Relaxed structures from a DFT study of interstitial H in amorphous In-Ga-Zn oxide (In:Ga:Zn = 2:2:1)

They can include metastable forms and reference structures, such as a clean host or a free molecule. Learned potentials proposed many of the starting structures, and made any amorphous part.

A periodic cell (Ga28HIn28O98Zn14, charge +1), relaxed in r2SCAN:
169
Lattice="12.8194 0 0 0 12.8194 0 0 0 12.8194" pbc="T T T"
Zn 3.659 11.788 0.129
O 4.988 2.51 0.327
O 10.833 2.133 0.571
O 3.47 9.834 0.584
Ga 12.002 5.204 0.688
O 7.869 7.626 0.653
In 1.382 9.792 0.657
O 10.626 6.479 0.814
O 0.472 6.571 0.765
O 5.345 12.605 0.808
O 12.222 9.399 0.881
Zn 8.972 9.439 1.018
O 8.343 4.149 1.087
Zn 6.078 8.22 1.116
In 0.359 0.136 1.185
O 2.571 4.133 1.179
Ga 6.625 11.335 1.238
In 2.618 6.306 1.346
O 11.275 11.911 1.396
In 9.488 0.264 1.569
Ga 11.668 7.795 1.603
O 2.159 11.861 1.641
In 8.786 6.058 1.772
O 3.133 1.627 1.931
O 6.986 1.558 1.935
Ga 5.119 1.399 2.045
O 5.795 9.933 2.046
O 8.338 11.322 1.967
O 4.599 7.541 2.097
O 11.963 4.302 2.239
O 2.068 8.427 2.233
Ga 3.926 9.286 2.341
Ga 11.404 2.542 2.447
O 10.2 8.827 2.418
O 0.087 1.476 2.68
In 7.267 3.392 2.826
Ga 3.136 3.504 2.846
Zn 11.336 10.536 2.837
Ga 2.832 0.085 2.996
O 9.855 1.619 3.011
O 5.032 3.039 3.241
O 7.048 5.607 3.165
H 6.836 9.3 3.232
O 3.338 5.493 3.277
O 12.317 7.364 3.363
O 4.624 0.127 3.474
Zn 5.267 6.317 3.469
O 9.807 6.048 3.605
Ga 0.925 8.504 3.708
O 7.587 9.064 3.825
O 0.268 10.215 3.807
O 3.847 10.121 4.037
Zn 8.352 10.895 3.957
In 11.887 5.225 4.166
O 8.56 3.758 4.389
In 10.069 8.025 4.365
O 10.19 10.757 4.437
O 2.511 2.733 4.451
O 11.605 3.006 4.458
O 1.839 12.779 4.489
O 6.864 11.82 4.697
In 0.497 1.659 4.793
Ga 8.204 5.563 4.811
Ga 2.521 6.106 4.848
Ga 5.057 11.434 4.888
In 4.734 1.913 5.042
In 9.742 2.204 5.044
O 2.165 7.933 4.957
O 0.99 5.173 5.111
O 5.198 7.389 5.116
Ga 0.762 11.428 5.124
Ga 3.948 8.773 5.397
O 12.22 12.679 5.377
O 6.803 1.913 5.582
O 8.544 7.213 5.61
O 9.226 0.326 5.813
In 6.995 8.604 5.84
Ga 10.616 11.927 5.834
O 4.62 0.018 6.012
Ga 7.34 0.204 6
O 11.246 8.438 6.01
O 6.93 4.998 6.119
O 11.114 5.487 6.072
O 3.553 5.348 6.158
O 5.299 9.938 6.193
In 2.15 3.749 6.404
O 1.421 10.578 6.62
O 0.323 2.708 6.707
O 8.395 9.924 6.743
Zn 7.543 3.33 6.758
O 3.887 2.506 6.894
O 9.654 3.059 7.01
Zn 11.53 3.82 6.95
In 5.338 5.966 6.966
O 3.388 8.358 7.138
Ga 10.092 9.364 7.143
O 1.905 0.515 7.431
O 11.011 10.953 7.355
Ga 3.757 0.589 7.502
In 11.635 6.87 7.479
Ga 1.695 8.921 7.462
O 6.432 7.609 7.74
O 7 12.587 7.729
Zn 0.324 1.413 8.29
O 0.369 7.993 8.346
Zn 7.837 10.93 8.331
Ga 1.821 11.626 8.255
O 11.242 0.91 8.411
O 9.997 7.964 8.401
In 4.905 9.09 8.373
O 2.321 4.227 8.475
O 7.298 2.764 8.642
O 3.705 11.78 8.588
O 11.963 4.98 8.677
Zn 8.125 7.13 8.663
In 9.584 2.045 8.826
In 4.111 3.232 8.935
O 5.41 4.879 8.908
O 4.752 1.275 9.043
Ga 6.768 0.959 9.134
O 1.946 9.901 9.073
O 6.373 10.111 9.344
In 11.282 11.841 9.292
O 8.618 5.316 9.401
Ga 0.775 4.378 9.49
O 0.572 12.325 9.463
O 9.336 10.718 9.594
O 8.496 0.638 9.827
Ga 7.088 4.338 9.835
O 4.035 7.722 9.767
O 0.399 2.622 9.904
Ga 0.578 9.097 9.972
Ga 4.312 12.438 10.214
In 10.57 5.248 10.311
O 11.892 9.997 10.432
In 3.523 5.817 10.468
O 8.221 7.919 10.48
In 10.094 8.805 10.482
O 10.101 3.102 10.624
O 1.438 5.691 10.558
O 6.11 12.788 10.67
O 11.378 7.119 10.802
O 3.825 3.753 11.037
Zn 1.289 0.015 11.13
Ga 6.14 10.219 11.13
O 4.342 10.749 11.17
O 7.108 3.026 11.33
In 8.895 11.962 11.258
O 6.436 5.57 11.375
O 10.989 12.497 11.372
O 3.192 0.388 11.544
In 11.975 2.346 11.564
Zn 0.354 6.855 11.601
O 1.425 8.617 11.563
In 3.631 8.659 11.577
Ga 7.125 7.218 11.688
O 11.94 4.475 11.866
O 5.813 8.54 11.966
Zn 5.543 4.083 12.178
In 6.417 1.186 12.329
O 9.887 10.066 12.28
O 7.304 10.911 12.341
In 8.996 2.863 12.426
O 3.556 6.692 12.387
Ga 11.559 10.923 12.375
O 0.56 11.472 12.421
O 0.909 1.521 12.469
O 8.469 0.762 12.635
In 2.867 2.477 12.648

A periodic cell (Ga28HIn28O98Zn14, charge +1), relaxed in HSE06:
169
Lattice="12.8194 0 0 0 12.8194 0 0 0 12.8194" pbc="T T T"
Zn 3.659 11.796 0.138
O 4.978 2.504 0.305
O 10.854 2.155 0.548
In 1.374 9.784 0.648
O 3.447 9.836 0.581
Ga 12.003 5.22 0.705
O 7.865 7.599 0.654
O 10.636 6.491 0.844
O 0.48 6.57 0.773
O 5.352 12.609 0.812
O 12.227 9.395 0.905
Zn 8.994 9.411 1.049
O 8.366 4.139 1.074
Zn 6.078 8.224 1.107
In 0.358 0.134 1.178
O 2.585 4.133 1.177
Ga 6.629 11.333 1.216
In 2.613 6.303 1.356
O 11.28 11.906 1.404
In 9.501 0.239 1.571
Ga 11.678 7.8 1.63
O 2.154 11.879 1.643
In 8.793 6.038 1.76
O 3.134 1.631 1.925
O 6.964 1.579 1.909
Ga 5.108 1.4 2.044
O 5.783 9.941 2.013
O 8.331 11.322 1.957
O 4.6 7.549 2.095
O 11.984 4.292 2.237
O 2.065 8.438 2.233
Ga 3.925 9.289 2.335
Ga 11.409 2.535 2.427
O 10.213 8.817 2.469
O 0.078 1.462 2.673
In 7.259 3.394 2.792
Ga 3.143 3.501 2.846
Zn 11.34 10.541 2.876
Ga 2.829 0.096 2.999
O 9.865 1.611 2.986
O 7.049 5.589 3.139
O 5.028 3.031 3.248
H 6.773 9.338 3.239
O 3.342 5.493 3.268
O 12.337 7.355 3.378
O 4.615 0.15 3.482
Zn 5.271 6.324 3.457
O 9.818 5.997 3.588
Ga 0.942 8.507 3.717
O 7.529 9.083 3.809
O 0.272 10.206 3.844
O 3.876 10.107 4.041
Zn 8.339 10.882 3.956
In 11.929 5.194 4.162
O 2.497 2.729 4.437
O 11.602 3.001 4.444
O 8.532 3.724 4.366
In 10.12 7.936 4.376
O 10.178 10.83 4.434
O 1.822 12.783 4.478
O 6.859 11.824 4.721
In 0.49 1.659 4.783
Ga 8.195 5.536 4.777
Ga 2.544 6.098 4.848
O 2.192 7.921 4.943
Ga 5.064 11.417 4.927
In 4.735 1.888 5.04
In 9.744 2.21 5.021
O 1.02 5.158 5.09
O 5.201 7.368 5.121
Ga 0.762 11.438 5.142
Ga 3.961 8.758 5.4
O 12.228 12.69 5.399
O 8.534 7.196 5.549
O 6.777 1.901 5.612
O 9.226 0.359 5.816
In 7.001 8.582 5.817
Ga 10.613 11.959 5.842
O 4.586 0.003 6.02
Ga 7.347 0.209 6.013
O 11.232 8.451 6.012
O 6.955 4.982 6.104
O 11.17 5.528 6.054
O 3.564 5.338 6.16
O 5.314 9.907 6.197
In 2.154 3.736 6.386
O 1.415 10.598 6.641
O 0.32 2.721 6.686
Zn 7.558 3.314 6.758
O 8.374 9.889 6.752
O 3.881 2.505 6.877
Zn 11.524 3.844 6.94
In 5.364 5.919 6.944
O 9.676 3.048 7.002
O 3.385 8.374 7.142
Ga 10.08 9.375 7.138
O 1.893 0.535 7.447
O 10.973 10.971 7.361
Ga 3.747 0.609 7.513
In 11.648 6.898 7.483
Ga 1.709 8.953 7.487
O 6.444 7.565 7.719
O 7.016 12.591 7.742
Zn 0.301 1.424 8.282
O 0.376 8.016 8.344
Zn 7.816 10.911 8.333
Ga 1.812 11.653 8.272
O 11.228 0.902 8.434
O 10.007 7.97 8.392
In 4.94 8.997 8.371
O 2.317 4.218 8.454
O 7.351 2.755 8.649
O 3.677 11.837 8.622
O 11.96 5.008 8.667
Zn 8.145 7.119 8.667
In 9.588 2.047 8.835
In 4.109 3.254 8.92
O 5.458 4.838 8.868
O 4.765 1.312 9.035
Ga 6.776 0.966 9.142
O 1.942 9.924 9.089
O 6.342 10.09 9.339
In 11.268 11.837 9.304
O 8.635 5.311 9.411
Ga 0.774 4.391 9.456
O 0.553 12.326 9.473
O 9.32 10.711 9.605
O 8.5 0.645 9.845
Ga 7.108 4.329 9.829
O 4.027 7.701 9.789
O 0.378 2.652 9.896
Ga 0.574 9.115 9.973
Ga 4.311 12.463 10.232
In 10.576 5.255 10.302
O 11.88 9.989 10.428
O 1.416 5.7 10.536
In 3.479 5.827 10.514
O 8.223 7.912 10.478
In 10.085 8.807 10.485
O 10.118 3.114 10.629
O 6.097 0.007 10.679
O 11.355 7.119 10.806
O 3.813 3.781 11.023
Zn 1.276 0.009 11.14
Ga 6.129 10.215 11.124
O 4.345 10.76 11.183
O 7.124 3.023 11.335
In 8.887 11.963 11.255
O 6.445 5.566 11.361
O 10.961 12.448 11.381
O 3.179 0.396 11.551
In 12.007 2.418 11.578
Zn 0.337 6.856 11.603
O 1.419 8.621 11.556
In 3.626 8.674 11.578
Ga 7.127 7.212 11.683
O 11.935 4.517 11.875
O 5.814 8.534 11.956
Zn 5.542 4.071 12.144
In 6.432 1.192 12.348
O 9.887 10.025 12.299
O 7.295 10.93 12.313
In 9.011 2.848 12.418
O 3.524 6.72 12.403
Ga 11.542 10.91 12.388
O 0.545 11.464 12.434
O 0.908 1.532 12.47
O 8.481 0.761 12.653
In 2.871 2.472 12.658

A periodic cell (Ga28In28O98Zn14), relaxed in r2SCAN:
168
Lattice="12.8194 0 0 0 12.8194 0 0 0 12.8194" pbc="T T T"
Zn 3.661 11.778 0.139
O 4.985 2.521 0.342
O 10.839 2.111 0.594
In 1.388 9.763 0.649
O 3.459 9.831 0.591
Ga 12.014 5.193 0.705
O 7.921 7.619 0.697
O 0.505 6.529 0.751
O 12.238 9.327 0.773
O 5.337 12.628 0.805
O 10.641 6.465 0.852
O 8.36 4.139 1.118
Zn 9.029 9.445 1.078
In 0.358 0.115 1.199
O 2.562 4.116 1.198
Ga 6.621 11.354 1.241
In 2.616 6.292 1.364
Zn 6.27 8.306 1.382
O 11.294 11.868 1.417
In 9.512 0.231 1.59
Ga 11.678 7.791 1.636
O 2.163 11.854 1.655
In 8.807 6.04 1.82
O 3.127 1.617 1.94
O 6.977 1.559 1.942
O 8.341 11.305 1.956
Ga 5.111 1.396 2.05
O 4.657 7.565 2.115
O 5.75 10.026 2.086
O 2.093 8.415 2.241
O 11.932 4.296 2.261
Ga 3.953 9.294 2.347
O 10.289 8.85 2.441
Ga 11.397 2.532 2.478
O 0.08 1.463 2.69
In 7.255 3.385 2.842
Ga 3.128 3.491 2.862
Zn 11.32 10.546 2.92
Ga 2.837 0.074 3.009
O 9.855 1.589 3.036
O 7.041 5.581 3.189
O 5.022 3.029 3.257
O 3.337 5.492 3.29
O 12.407 7.299 3.325
O 4.628 0.127 3.483
Zn 5.265 6.31 3.478
O 9.778 6.079 3.665
Ga 0.939 8.489 3.709
O 0.274 10.2 3.815
O 7.873 8.853 3.909
Zn 8.253 10.738 3.906
O 3.821 10.111 4.062
In 11.866 5.268 4.171
O 8.572 3.739 4.389
In 9.8 8.072 4.408
O 10.13 10.856 4.426
O 2.499 2.719 4.46
O 11.597 2.996 4.478
O 1.834 12.772 4.496
O 6.868 11.777 4.707
In 0.488 1.65 4.801
Ga 8.151 5.501 4.878
Ga 2.504 6.097 4.86
Ga 5.062 11.396 4.892
O 2.154 7.926 4.986
In 4.751 1.888 5.053
In 9.736 2.192 5.071
O 0.982 5.147 5.106
O 5.181 7.358 5.134
Ga 0.762 11.419 5.131
Ga 3.95 8.756 5.412
O 12.223 12.669 5.401
O 6.815 1.859 5.585
In 7.004 8.544 5.813
Ga 10.603 11.932 5.846
O 9.232 0.349 5.916
O 8.491 7.015 5.868
Ga 7.354 0.151 6.011
O 6.767 4.845 6.048
O 11.141 8.419 5.968
O 4.609 12.803 6.014
O 11.134 5.453 6.091
O 3.513 5.354 6.194
O 5.314 9.903 6.196
In 2.144 3.732 6.407
O 1.419 10.567 6.623
O 0.322 2.684 6.725
Zn 7.503 3.276 6.792
O 8.364 9.877 6.797
O 3.889 2.488 6.893
O 9.636 3.065 7.036
Zn 11.533 3.798 6.966
In 5.32 5.944 6.978
O 3.388 8.347 7.158
Ga 10.076 9.362 7.166
O 1.905 0.497 7.445
O 11.011 10.943 7.362
Ga 3.756 0.565 7.505
In 11.6 6.872 7.457
Ga 1.689 8.903 7.455
O 6.979 12.558 7.745
O 6.401 7.581 7.76
Zn 0.327 1.396 8.309
O 0.348 7.985 8.325
Ga 1.82 11.607 8.265
O 11.246 0.9 8.445
O 10.008 7.965 8.434
In 4.916 9.067 8.386
Zn 7.824 10.906 8.362
O 2.311 4.189 8.483
Zn 8.127 7.116 8.642
O 3.703 11.758 8.602
O 7.276 2.749 8.675
O 11.955 4.965 8.691
In 9.582 2.033 8.84
In 4.105 3.21 8.944
O 5.393 4.868 8.943
O 4.737 1.254 9.04
Ga 6.765 0.939 9.145
O 1.934 9.88 9.068
In 11.281 11.819 9.307
O 8.614 5.295 9.401
O 6.367 10.092 9.381
Ga 0.767 4.364 9.496
O 0.572 12.307 9.475
O 9.338 10.704 9.612
O 8.497 0.62 9.834
O 4.067 7.714 9.811
O 0.399 2.609 9.923
Ga 7.082 4.342 9.869
Ga 0.581 9.069 9.978
Ga 4.312 12.423 10.228
In 10.565 5.235 10.321
O 11.893 9.968 10.443
O 1.439 5.688 10.544
In 3.525 5.803 10.473
O 8.207 7.877 10.502
In 10.077 8.781 10.51
O 10.098 3.086 10.643
O 6.1 12.813 10.684
O 11.373 7.099 10.827
O 3.816 3.736 11.047
Zn 1.287 12.817 11.143
Ga 6.138 10.195 11.168
O 4.346 10.745 11.19
In 8.903 11.955 11.278
O 7.117 3.037 11.363
O 6.436 5.577 11.41
O 10.999 12.469 11.392
O 3.187 0.382 11.55
In 11.975 2.332 11.581
Zn 0.36 6.846 11.61
O 1.458 8.587 11.55
In 3.68 8.619 11.64
Ga 7.108 7.236 11.756
O 11.933 4.455 11.884
O 5.837 8.563 12.085
Zn 5.531 4.097 12.202
In 6.427 1.197 12.346
O 9.873 10.057 12.292
O 7.294 10.954 12.338
O 3.568 6.642 12.407
Ga 11.572 10.874 12.384
O 0.57 11.457 12.43
O 0.907 1.506 12.485
In 9.007 2.856 12.457
O 8.481 0.76 12.659
In 2.864 2.465 12.659

A periodic cell (Ga28HIn28O98Zn14, charge -1), relaxed in r2SCAN:
169
Lattice="12.8194 0 0 0 12.8194 0 0 0 12.8194" pbc="T T T"
Zn 3.683 11.812 0.142
O 5.083 2.707 0.34
O 6.888 6.004 0.374
O 10.927 2.056 0.582
O 3.423 9.87 0.569
Ga 11.909 5.262 0.734
O 12.218 9.341 0.699
In 1.36 9.823 0.655
O 0.431 6.583 0.787
O 5.351 12.703 0.783
O 10.57 6.552 0.876
In 0.306 0.167 1.144
O 2.553 4.158 1.159
Zn 9.07 9.566 1.214
Ga 6.59 11.37 1.244
O 8.657 4.002 1.299
Zn 6.207 8.183 1.252
In 2.582 6.338 1.381
O 11.262 11.898 1.45
In 9.46 0.26 1.617
Ga 11.674 7.847 1.619
O 8.027 8.085 1.64
O 2.121 11.9 1.634
In 8.619 6.099 1.7
O 3.163 1.651 1.868
Ga 5.13 1.442 2.046
O 6.998 1.554 2
O 5.702 10.032 2.031
O 8.289 11.37 2.036
O 4.576 7.582 2.128
O 12.005 4.285 2.236
O 2.033 8.469 2.234
Ga 3.956 9.332 2.323
Ga 11.406 2.54 2.444
O 10.441 8.993 2.578
O 0.086 1.46 2.688
Ga 3.131 3.514 2.81
In 7.348 3.353 2.899
Ga 2.8 0.13 2.971
Zn 11.335 10.705 3.032
O 9.887 1.595 3.06
O 5.007 3.036 3.267
O 3.329 5.498 3.252
O 7.027 5.496 3.264
Zn 5.289 6.322 3.421
O 12.353 7.34 3.389
O 4.589 0.15 3.462
O 9.822 5.983 3.587
Ga 0.93 8.524 3.727
O 0.268 10.23 3.884
Zn 8.221 10.746 3.985
H 7.486 9.28 4.052
O 3.811 10.128 4.056
In 11.875 5.201 4.161
O 2.451 2.731 4.386
In 10.191 7.941 4.353
O 11.622 3.01 4.454
O 8.566 3.698 4.518
O 10.071 10.906 4.502
O 1.829 12.785 4.492
O 6.833 11.865 4.705
In 0.48 1.644 4.788
Ga 8.269 5.56 4.801
Ga 2.529 6.109 4.82
Ga 5.034 11.427 4.863
In 4.684 1.885 5.038
O 2.176 7.929 4.957
In 9.806 2.186 5.105
O 0.984 5.193 5.091
O 5.218 7.397 5.098
Ga 0.775 11.447 5.191
O 8.526 7.305 5.447
Ga 3.95 8.769 5.399
O 12.195 12.669 5.419
O 6.723 1.918 5.666
In 6.997 8.657 5.811
Ga 10.568 11.962 5.935
Ga 7.305 0.212 6.032
O 9.196 0.389 5.971
O 4.553 12.799 5.998
O 3.594 5.297 6.059
O 11.121 5.507 6.084
O 11.218 8.443 6.077
O 7.12 5.086 6.22
O 5.285 9.935 6.203
In 2.102 3.757 6.33
O 0.292 2.687 6.698
O 1.406 10.553 6.666
O 3.743 2.433 6.843
Zn 7.566 3.339 6.765
O 8.358 9.932 6.817
In 5.377 5.929 6.874
Zn 11.54 3.847 6.995
O 9.711 3.063 7.067
O 3.382 8.339 7.146
Ga 10.038 9.346 7.196
O 1.847 0.451 7.447
O 10.973 10.932 7.416
Ga 3.706 0.537 7.494
In 11.589 6.874 7.535
Ga 1.695 8.893 7.502
O 6.434 7.595 7.719
O 6.917 12.52 7.735
Zn 0.297 1.399 8.288
Ga 1.792 11.591 8.316
O 11.239 0.844 8.417
O 2.238 4.295 8.35
O 0.35 7.973 8.368
In 4.915 9.026 8.396
Zn 7.811 10.924 8.402
O 5.459 4.591 8.533
O 9.913 7.934 8.454
O 3.675 11.752 8.621
O 7.381 2.672 8.661
O 11.932 5.005 8.708
In 9.591 1.994 8.85
Zn 8.048 7.092 8.752
In 3.965 3.196 8.863
O 4.723 1.254 8.981
Ga 6.757 0.922 9.112
O 1.916 9.867 9.114
O 8.536 5.262 9.441
O 6.376 10.041 9.4
In 11.254 11.797 9.353
Ga 0.794 4.427 9.473
O 0.551 12.296 9.519
Ga 6.962 4.265 9.738
O 9.286 10.633 9.668
O 8.505 0.529 9.784
O 4.049 7.7 9.812
O 0.383 2.666 9.862
Ga 0.531 9.063 10.001
Ga 4.332 12.441 10.222
In 10.5 5.231 10.322
O 11.831 9.939 10.456
O 10.149 3.051 10.63
O 1.463 5.708 10.57
In 3.613 5.75 10.611
In 9.98 8.745 10.59
O 6.098 0.081 10.69
O 8.127 7.731 10.655
O 11.333 7.095 10.814
O 3.561 3.632 10.881
O 5.865 5.5 10.868
Zn 1.315 0.026 11.15
Ga 6.151 10.117 11.193
O 4.382 10.754 11.184
In 8.863 11.945 11.307
O 7.224 3.181 11.42
O 10.949 12.436 11.406
O 3.212 0.388 11.548
In 12.048 2.416 11.576
Zn 0.341 6.834 11.62
Ga 6.785 6.956 11.603
O 1.41 8.606 11.568
In 3.605 8.671 11.593
O 11.856 4.513 11.915
O 5.8 8.491 12.067
In 6.426 1.316 12.32
O 9.832 10.06 12.349
O 7.254 10.973 12.343
O 3.503 6.734 12.44
Ga 11.54 10.86 12.386
O 0.53 11.492 12.417
O 0.945 1.548 12.454
In 9.102 2.858 12.475
In 2.94 2.545 12.598
Zn 6.024 4.365 12.6
O 8.467 0.792 12.66

A periodic cell (Ga28HIn28O98Zn14, charge -1), relaxed in HSE06:
169
Lattice="12.8194 0 0 0 12.8194 0 0 0 12.8194" pbc="T T T"
Zn 3.684 11.819 0.15
O 5.077 2.71 0.324
O 6.908 6.01 0.349
O 10.941 2.082 0.56
In 1.357 9.814 0.649
O 3.407 9.869 0.566
Ga 11.91 5.272 0.749
O 12.224 9.343 0.729
O 0.44 6.577 0.788
O 5.358 12.707 0.792
O 10.579 6.558 0.9
In 0.314 0.166 1.14
O 2.562 4.156 1.158
Zn 6.21 8.183 1.234
Zn 9.078 9.55 1.232
Ga 6.596 11.37 1.226
O 8.658 4.011 1.27
In 2.575 6.33 1.385
O 11.271 11.895 1.458
In 9.486 0.238 1.614
Ga 11.678 7.849 1.641
O 2.122 11.915 1.637
In 8.623 6.099 1.69
O 8.026 8.072 1.653
O 3.16 1.654 1.862
O 6.972 1.585 1.977
O 5.7 10.03 1.989
O 8.285 11.376 2.028
Ga 5.115 1.453 2.051
O 4.584 7.582 2.127
O 12.005 4.284 2.239
O 2.036 8.473 2.232
Ga 3.963 9.327 2.315
Ga 11.403 2.54 2.43
O 10.443 8.981 2.608
O 0.063 1.446 2.681
Ga 3.124 3.508 2.814
In 7.368 3.358 2.865
Ga 2.801 0.141 2.975
O 9.876 1.603 3.03
Zn 11.345 10.692 3.05
O 3.319 5.499 3.246
O 7.026 5.478 3.241
O 4.987 3.028 3.285
Zn 5.286 6.319 3.416
O 12.369 7.336 3.392
O 4.584 0.171 3.474
O 9.828 5.96 3.586
Ga 0.945 8.523 3.727
O 0.277 10.221 3.906
Zn 8.22 10.766 3.987
H 7.476 9.283 4.056
O 3.843 10.112 4.057
In 11.892 5.188 4.162
O 2.409 2.735 4.371
O 11.609 3.004 4.443
In 10.191 7.9 4.357
O 8.552 3.677 4.499
O 10.068 10.939 4.498
O 1.813 12.79 4.48
O 6.827 11.865 4.731
In 0.468 1.645 4.775
Ga 8.258 5.541 4.775
Ga 2.535 6.102 4.822
O 2.195 7.921 4.946
Ga 5.039 11.407 4.902
In 4.706 1.862 5.042
In 9.801 2.188 5.086
O 0.992 5.189 5.086
O 5.222 7.379 5.102
Ga 0.778 11.454 5.198
O 8.507 7.288 5.411
Ga 3.96 8.753 5.4
O 12.2 12.671 5.428
O 6.72 1.905 5.691
In 6.999 8.641 5.8
O 9.203 0.4 5.95
Ga 10.572 11.973 5.935
Ga 7.319 0.211 6.048
O 4.535 12.785 6.009
O 3.595 5.294 6.063
O 11.155 5.528 6.078
O 11.194 8.442 6.07
O 7.126 5.064 6.2
O 5.297 9.908 6.205
In 2.103 3.742 6.311
O 0.285 2.691 6.678
O 1.401 10.573 6.681
O 3.748 2.435 6.821
Zn 7.579 3.327 6.774
O 8.344 9.896 6.829
In 5.392 5.89 6.853
Zn 11.533 3.858 6.989
O 9.72 3.041 7.064
O 3.378 8.357 7.149
Ga 10.033 9.349 7.196
O 10.943 10.942 7.421
O 1.841 0.471 7.463
Ga 3.699 0.554 7.503
In 11.601 6.891 7.529
Ga 1.703 8.922 7.518
O 6.436 7.554 7.706
O 6.95 12.532 7.755
Zn 0.278 1.412 8.283
O 2.236 4.267 8.327
Ga 1.786 11.615 8.328
O 11.225 0.838 8.443
O 9.928 7.934 8.449
O 0.35 7.997 8.359
In 4.936 8.945 8.4
Zn 7.79 10.898 8.405
O 5.48 4.574 8.522
O 7.404 2.674 8.674
O 11.935 5.029 8.702
Zn 8.069 7.083 8.747
O 3.651 11.801 8.65
In 9.598 1.999 8.869
In 3.972 3.211 8.851
O 4.733 1.283 8.971
Ga 6.762 0.934 9.126
O 1.909 9.886 9.123
Ga 0.801 4.437 9.448
O 6.341 10.024 9.394
In 11.248 11.792 9.364
O 8.546 5.26 9.458
O 0.536 12.296 9.527
Ga 6.974 4.26 9.74
O 9.274 10.632 9.678
O 8.504 0.555 9.821
O 4.037 7.686 9.832
O 0.365 2.691 9.858
Ga 0.528 9.077 10
Ga 4.328 12.46 10.239
In 10.511 5.237 10.314
O 1.465 5.721 10.539
O 11.823 9.933 10.454
O 10.166 3.07 10.638
In 3.599 5.75 10.643
O 8.122 7.737 10.64
In 9.974 8.746 10.591
O 6.08 0.121 10.703
O 11.313 7.095 10.822
O 3.536 3.641 10.867
O 5.863 5.496 10.858
Zn 1.304 0.023 11.16
Ga 6.138 10.117 11.187
O 4.381 10.763 11.196
In 8.861 11.946 11.306
O 7.238 3.174 11.427
O 10.93 12.397 11.413
O 3.201 0.395 11.555
In 12.077 2.477 11.59
Zn 0.337 6.824 11.616
Ga 6.786 6.954 11.583
O 1.405 8.609 11.562
In 3.601 8.676 11.599
O 11.866 4.55 11.92
O 5.799 8.486 12.05
In 6.438 1.321 12.346
O 7.25 10.983 12.32
O 3.481 6.747 12.45
O 9.835 10.029 12.359
Ga 11.531 10.847 12.395
O 0.522 11.485 12.431
O 0.943 1.556 12.456
In 9.112 2.843 12.468
In 2.949 2.551 12.595
Zn 6.043 4.365 12.585
O 8.477 0.788 12.683
